Relaxed structures from a DFT study of In on Si's site next to Sb on Si's site in Si (Fd-3m)

They can include metastable forms, forms that only their symmetry keeps from distorting, and reference structures, such as a clean host or a free molecule. Many lattices were held, and may come from another functional. Learned potentials proposed many of the starting structures, and made any amorphous part.

A supercell with the defect (1 In, 1 Sb and 214 Si atoms), relaxed in r2SCAN:
216
Lattice="16.3327 0 0 0 0 16.3327 0 -16.3327 0" pbc="T T T"
Si 0.681 -15.649 0.68
Si 6.136 -15.647 0.689
Si 11.567 -15.65 0.68
Si 3.405 -12.927 0.682
Si 8.848 -12.928 0.679
Si 14.288 -12.929 0.68
Si 0.682 -10.197 0.691
Si 6.125 -10.207 0.681
Si 11.567 -10.209 0.679
Si 3.405 -7.486 0.682
Si 8.846 -7.486 0.681
Si 14.286 -7.497 0.689
Si 0.681 -4.767 0.681
Si 6.124 -4.766 0.681
Si 11.566 -4.766 0.682
Si 3.406 -2.042 0.681
Si 8.837 -2.043 0.69
Si 14.289 -2.042 0.679
Si 4.768 -14.286 2.04
Si 10.209 -14.287 2.039
Si 15.652 -14.288 2.039
Si 2.046 -11.562 2.038
Si 7.487 -11.567 2.04
Si 12.927 -11.569 2.039
Si 4.765 -8.846 2.042
Si 10.207 -8.847 2.04
Si 15.65 -8.848 2.039
Si 2.043 -6.125 2.04
Si 7.486 -6.125 2.041
Si 12.926 -6.128 2.039
Si 4.765 -3.403 2.04
Si 10.202 -3.406 2.038
Si 15.65 -3.404 2.037
Si 2.044 -0.677 2.037
Si 7.489 -0.678 2.038
Si 12.928 -0.679 2.038
Si 3.406 -15.649 3.396
Si 8.838 -15.647 3.391
Si 14.287 -15.648 3.399
Si 0.678 -12.917 3.391
Si 6.124 -12.927 3.403
Si 11.567 -12.928 3.4
Si 3.404 -10.207 3.403
Si 8.846 -10.207 3.402
Si 14.287 -10.2 3.392
Si 0.683 -7.501 3.388
Si 6.125 -7.486 3.402
Si 11.566 -7.486 3.403
Si 3.405 -4.766 3.4
Si 8.846 -4.766 3.403
Si 14.288 -4.767 3.396
Si 0.68 -2.041 3.393
Si 6.141 -2.044 3.387
Si 11.557 -2.04 3.391
Si 2.045 -14.273 4.745
Si 15.651 -11.548 4.743
Si 15.646 -6.156 4.732
Si 12.913 -3.406 4.745
Si 4.796 -0.674 4.731
Si 10.186 -0.679 4.742
Si 7.488 -14.286 4.759
Si 12.927 -14.287 4.76
Si 4.765 -11.566 4.762
Si 10.208 -11.568 4.761
Si 2.043 -8.848 4.762
Si 7.486 -8.846 4.762
Si 12.926 -8.848 4.759
Si 4.764 -6.124 4.763
Si 10.206 -6.125 4.762
Si 2.041 -3.401 4.752
Si 7.487 -3.403 4.762
Si 15.653 -0.681 4.753
Si 11.536 -15.652 6.093
Si 0.667 -15.619 6.096
Si 6.131 -15.649 6.121
Si 3.402 -12.925 6.125
Si 8.845 -12.927 6.122
Si 14.291 -12.899 6.094
Si 0.68 -10.208 6.122
Si 6.124 -10.207 6.123
Si 11.566 -10.207 6.122
Si 3.405 -7.489 6.122
Si 8.846 -7.486 6.122
Si 14.288 -7.493 6.122
Si 0.687 -4.815 6.074
Si 6.127 -4.766 6.122
Si 11.564 -4.764 6.125
Si 3.455 -2.048 6.073
Si 8.846 -2.042 6.122
Si 14.258 -2.029 6.096
Si 15.554 -3.531 7.358
Si 2.172 -0.581 7.355
Si 4.782 -14.273 7.482
Si 10.204 -14.285 7.482
Si 15.64 -14.246 7.453
Si 2.04 -11.568 7.487
Si 7.489 -11.562 7.481
Si 12.925 -11.565 7.482
Si 15.65 -8.851 7.483
Si 4.765 -8.848 7.484
Si 10.202 -8.85 7.482
Si 2.041 -6.136 7.487
Si 7.487 -6.125 7.484
Si 12.913 -6.142 7.482
Si 4.775 -3.401 7.486
Si 10.207 -3.4 7.487
Si 7.49 -0.677 7.483
Si 12.884 -0.666 7.451
Si 14.163 -15.525 8.721
Si 8.848 -15.649 8.846
Si 0.677 -12.927 8.85
Si 6.136 -12.918 8.849
Si 11.53 -12.891 8.849
Si 3.405 -10.208 8.847
Si 8.836 -10.197 8.845
Si 14.288 -10.209 8.847
Si 0.68 -7.496 8.848
Si 6.139 -7.501 8.844
Si 11.556 -7.497 8.849
Si 3.454 -4.815 8.841
Si 8.846 -4.767 8.846
Sb 0.733 -2.092 8.794
Si 6.134 -2.041 8.847
Si 11.566 -2.039 8.849
Si 3.431 -15.619 8.86
Si 14.258 -4.793 8.861
Si 7.489 -14.288 10.208
Si 2.075 -14.246 10.22
Si 12.883 -14.244 10.188
Si 15.65 -11.566 10.21
Si 4.785 -11.548 10.209
Si 10.184 -11.544 10.209
Si 2.044 -8.851 10.21
Si 7.488 -8.848 10.21
Si 12.927 -8.849 10.208
Si 4.796 -6.156 10.213
Si 10.186 -6.145 10.209
Si 15.653 -6.136 10.207
Si 7.49 -3.404 10.21
Si 12.884 -3.437 10.22
Si 4.775 -0.681 10.207
Si 10.206 -0.678 10.209
Si 2.169 -3.531 10.305
In 15.485 -0.516 10.374
Si 11.576 -15.655 11.565
Si 6.128 -15.648 11.573
Si 3.433 -12.899 11.569
Si 8.847 -12.929 11.572
Si 14.294 -12.937 11.566
Si 0.68 -10.209 11.572
Si 6.135 -10.2 11.573
Si 11.567 -10.209 11.572
Si 3.406 -7.493 11.572
Si 8.838 -7.497 11.573
Si 14.286 -7.49 11.574
Si 0.666 -4.793 11.602
Si 6.132 -4.767 11.572
Si 11.536 -4.795 11.569
Si 3.431 -2.029 11.602
Si 8.848 -2.042 11.572
Si 0.806 -15.526 11.696
Si 14.163 -2.171 11.697
Si 4.767 -14.287 12.933
Si 10.213 -14.294 12.926
Si 2.045 -11.564 12.935
Si 7.488 -11.569 12.932
Si 12.934 -11.574 12.926
Si 4.768 -8.848 12.934
Si 10.209 -8.849 12.933
Si 15.652 -8.849 12.933
Si 2.045 -6.142 12.947
Si 7.488 -6.128 12.934
Si 12.927 -6.127 12.933
Si 4.782 -3.406 12.947
Si 10.204 -3.405 12.935
Si 7.489 -0.679 12.932
Si 15.672 -14.244 12.977
Si 15.64 -3.437 12.976
Si 2.077 -0.667 12.976
Si 12.885 -0.699 12.975
Si 3.434 -15.652 14.324
Si 14.295 -15.656 14.284
Si 8.848 -15.65 14.292
Si 0.679 -12.891 14.33
Si 6.127 -12.928 14.293
Si 11.571 -12.932 14.289
Si 3.405 -10.206 14.294
Si 8.848 -10.209 14.293
Si 14.288 -10.209 14.293
Si 0.678 -7.497 14.304
Si 6.125 -7.486 14.294
Si 11.567 -7.488 14.293
Si 3.403 -4.764 14.296
Si 8.846 -4.766 14.294
Si 14.291 -4.795 14.324
Si 0.678 -2.039 14.294
Si 6.136 -2.04 14.303
Si 11.531 -2.039 14.329
Si 12.934 -14.294 15.646
Si 10.21 -11.57 15.65
Si 2.045 -14.285 15.656
Si 7.489 -14.287 15.651
Si 4.766 -11.568 15.652
Si 15.651 -11.544 15.676
Si 2.046 -8.849 15.658
Si 7.487 -8.847 15.652
Si 12.927 -8.849 15.651
Si 4.765 -6.125 15.654
Si 10.208 -6.126 15.652
Si 15.651 -6.145 15.673
Si 2.04 -3.4 15.653
Si 7.49 -3.405 15.658
Si 12.926 -3.405 15.656
Si 4.785 -0.679 15.673
Si 10.185 -0.679 15.675
Si 15.651 -0.678 15.654
